Relaxed surfaces of Rh8ZnSi2Ge (Pm)

Miller indices refer to the conventional cell with roughly a = 5.3 Å, b = 4.0 Å, c = 7.6 Å, beta = 89.8°. A slab's termination, or an adsorbate's site, needn't be the most stable one. Unless it was free, the lattice is the bulk crystal's, which may come from another functional.

A (001) slab (2 Ge, 16 Rh, 4 Si and 2 Zn atoms), relaxed in r2SCAN with the first 8 atoms held:
24
Lattice="3.9971 0 0 0 5.3148 0 0 0 28.2833" pbc="T T F"
Rh 1.999 0.157 11.862
Rh 1.999 2.814 12.428
Zn 0 1.563 13.334
Rh 0 4.375 13.549
Rh 1.999 0.826 14.734
Ge 1.999 3.65 14.806
Rh 0 2.513 15.739
Rh 0 5.161 16.379
Rh 1.999 0.898 7.286
Ge 1.999 3.75 7.303
Rh 0 2.534 8.117
Rh 0 5.143 8.787
Si 1.999 1.088 9.588
Rh 1.999 3.544 9.82
Rh 0 1.768 10.762
Si 0 4.148 11.15
Si 1.999 1.097 17.133
Rh 1.999 3.516 17.4
Rh 0 1.783 18.361
Si 0 4.223 18.62
Rh 1.999 0.169 19.441
Rh 1.999 2.767 20.005
Zn 0 1.37 20.94
Rh 0 4.126 20.887

A (210) slab (5 Ge, 40 Rh, 10 Si and 5 Zn atoms), relaxed in r2SCAN with the first 20 atoms held:
60
Lattice="7.5639 0 0 -0.0167 9.5997 0 0 0 24.0397" pbc="T T F"
Ge 0.572 8.858 10.074
Rh 1.518 1.554 10.231
Si 2.9 3.997 10.165
Rh 2.15 6.36 10.221
Si 4.501 0.638 11.608
Rh 5.772 3.046 11.596
Rh 5.197 7.844 11.598
Zn 6.674 5.404 11.658
Rh 6.898 0.519 11.787
Rh 4.124 5.287 11.835
Rh 0.508 7.479 12.148
Rh 3.159 2.647 12.197
Ge 0.589 2.587 12.287
Rh 2.167 0.089 12.433
Rh 1.518 4.882 12.444
Si 2.9 7.326 12.378
Rh 5.214 1.573 13.811
Si 4.501 3.967 13.821
Rh 5.772 6.375 13.809
Zn 6.674 8.733 13.871
Zn 6.649 8.365 7.088
Rh 5.07 1.27 7.304
Rh 5.771 5.95 7.257
Si 4.535 3.593 7.368
Rh 6.922 3.356 7.473
Rh 4.1 8.145 7.503
Ge 0.657 5.447 7.723
Rh 0.446 0.803 7.816
Rh 2.196 2.952 7.949
Rh 3.172 5.54 7.882
Si 2.816 0.568 7.954
Rh 1.495 7.799 8.004
Rh 5.748 9.251 9.342
Rh 5.273 4.515 9.426
Si 4.525 6.882 9.428
Zn 6.657 2.018 9.519
Rh 6.934 6.765 9.564
Rh 4.113 1.982 9.676
Rh 0.538 4.157 9.895
Rh 3.135 8.909 10.027
Rh 6.882 3.826 14.026
Rh 4.136 8.616 14.005
Rh 3.153 5.959 14.337
Rh 0.48 1.212 14.373
Ge 0.571 5.971 14.44
Si 2.893 1.073 14.539
Rh 2.134 3.418 14.605
Rh 1.533 8.232 14.681
Rh 5.813 0.129 16.035
Rh 5.154 4.933 16.04
Si 4.646 7.393 16.016
Rh 4.071 2.293 16.201
Zn 6.581 2.585 16.285
Rh 7 7.131 16.251
Rh 0.563 4.625 16.466
Rh 3.15 9.363 16.498
Rh 1.497 1.946 16.732
Si 2.909 4.327 16.679
Rh 2.44 6.643 16.746
Ge 0.572 9.267 16.736

A (013) slab (5 Ge, 40 Rh, 10 Si and 5 Zn atoms), relaxed in r2SCAN with the first 12 atoms held:
60
Lattice="5.3148 0 0 0.0238 14.1776 0 0 0 23.4923" pbc="T T F"
Rh 0.181 7.852 11.435
Rh 2.513 0.814 11.515
Si 1.11 3.245 11.622
Rh 1.791 5.587 11.589
Zn 1.587 10.328 11.614
Rh 0.85 12.766 11.732
Rh 3.551 3.379 11.835
Rh 4.399 10.443 11.796
Ge 3.674 12.804 11.793
Si 4.176 5.784 11.902
Rh 2.837 8.155 11.914
Rh 5.161 1.156 12.057
Zn 1.592 2.858 7.259
Rh 1.718 12.275 7.343
Rh 0.198 0.345 7.418
Rh 2.55 7.568 7.356
Rh 0.917 5.4 7.512
Ge 3.757 5.434 7.472
Si 1.214 9.946 7.463
Rh 2.881 0.667 7.637
Rh 4.359 3.035 7.571
Rh 3.649 10.143 7.584
Si 4.066 12.593 7.705
Rh 5.203 7.937 7.794
Rh 0.192 11.215 9.338
Rh 2.522 4.192 9.362
Si 1.112 6.612 9.503
Rh 1.841 8.924 9.507
Zn 1.619 13.691 9.484
Rh 0.826 1.956 9.582
Ge 3.621 2.018 9.63
Rh 3.567 6.76 9.697
Si 4.23 9.168 9.737
Rh 2.853 11.527 9.747
Rh 4.413 13.865 9.725
Rh 5.171 4.516 9.896
Rh 0.143 4.47 13.602
Zn 1.59 6.944 13.747
Rh 2.525 11.603 13.681
Rh 1.803 2.198 13.755
Rh 0.853 9.339 13.808
Si 1.118 14.011 13.781
Rh 3.515 0.011 13.905
Rh 4.378 7.055 13.927
Ge 3.657 9.416 13.941
Si 4.204 2.388 13.995
Rh 2.766 4.761 14.075
Rh 5.188 11.934 14.151
Rh 0.151 1.034 15.666
Rh 2.506 8.256 15.8
Si 1.246 10.545 15.847
Rh 0.858 5.952 15.903
Rh 1.706 12.948 15.891
Zn 1.453 3.459 16.046
Rh 4.205 3.539 16.008
Si 4.121 13.189 15.991
Rh 2.803 1.256 16.105
Ge 3.647 6.02 16.063
Rh 5.184 8.592 16.084
Rh 3.621 10.801 16.073

A (010) slab (3 Ge, 24 Rh, 6 Si and 3 Zn atoms), relaxed in r2SCAN with the first 12 atoms held:
36
Lattice="5.3148 0 0 0.0238 7.5638 0 0 0 24.3328" pbc="T T F"
Rh 0.826 0.522 11.167
Ge 3.65 0.594 11.167
Si 1.11 2.913 11.167
Rh 3.551 3.165 11.167
Rh 0.181 5.213 11.167
Rh 2.837 5.78 11.167
Rh 2.513 1.527 13.166
Rh 5.161 2.167 13.166
Rh 1.791 4.135 13.166
Si 4.176 4.504 13.166
Zn 1.587 6.686 13.166
Rh 4.399 6.901 13.166
Ge 3.62 0.497 7.094
Rh 0.859 0.67 7.128
Si 1.098 3.001 7.233
Rh 3.535 3.063 7.193
Rh 2.819 5.753 7.191
Rh 0.16 5.14 7.28
Zn 1.559 6.72 9.12
Rh 2.514 1.53 9.18
Rh 5.159 2.149 9.191
Rh 1.809 4.153 9.215
Si 4.172 4.485 9.151
Rh 4.372 6.919 9.161
Rh 3.55 3.183 15.105
Rh 0.178 5.244 15.148
Rh 0.848 0.483 15.199
Ge 3.688 0.568 15.188
Si 1.143 2.916 15.16
Rh 2.807 5.793 15.183
Rh 5.169 2.244 17.033
Rh 2.529 1.567 17.056
Rh 1.786 4.182 17.106
Si 4.205 4.465 17.067
Rh 4.363 6.844 17.181
Zn 1.63 6.757 17.33

A (012) slab (4 Ge, 32 Rh, 8 Si and 4 Zn atoms), relaxed in r2SCAN with the first 18 atoms held:
48
Lattice="5.3148 0 0 0.0238 11.0054 0 0 0 25.111" pbc="T T F"
Rh 5.161 4.393 10.749
Rh 0.826 1.81 10.927
Ge 3.65 1.86 10.98
Zn 1.587 10.402 11.284
Rh 4.399 10.55 11.441
Rh 0.181 7.938 11.588
Rh 2.837 8.328 12
Rh 1.791 5.745 12.178
Si 4.176 5.999 12.447
Si 1.11 3.454 12.664
Rh 3.551 3.627 12.847
Rh 2.513 1.049 13.031
Rh 5.161 1.489 13.496
Rh 0.85 9.912 13.674
Ge 3.674 9.962 13.727
Zn 1.587 7.498 14.031
Rh 4.399 7.647 14.188
Rh 0.181 5.035 14.335
Si 1.07 9.261 7.426
Rh 3.504 9.382 7.5
Rh 2.491 6.838 7.696
Rh 5.149 7.289 8.007
Rh 0.85 4.756 8.222
Ge 3.7 4.78 8.168
Zn 1.553 2.27 8.419
Rh 4.338 2.469 8.75
Rh 0.149 10.877 8.854
Rh 2.775 0.243 9.239
Rh 1.809 8.605 9.532
Si 4.208 8.906 9.706
Si 1.101 6.338 9.931
Rh 3.565 6.529 10.106
Rh 2.506 3.947 10.266
Rh 2.805 5.416 14.768
Rh 1.809 2.838 14.939
Si 4.212 3.09 15.159
Si 1.109 0.514 15.407
Rh 3.545 0.713 15.5
Rh 2.597 9.096 15.863
Rh 0.886 6.954 16.333
Rh 5.244 9.528 16.262
Ge 3.707 7.014 16.5
Rh 4.309 4.637 16.9
Rh 0.215 2.124 17.037
Zn 1.545 4.567 16.955
Rh 2.874 2.437 17.361
Rh 1.86 10.979 17.574
Si 4.267 0.178 17.662
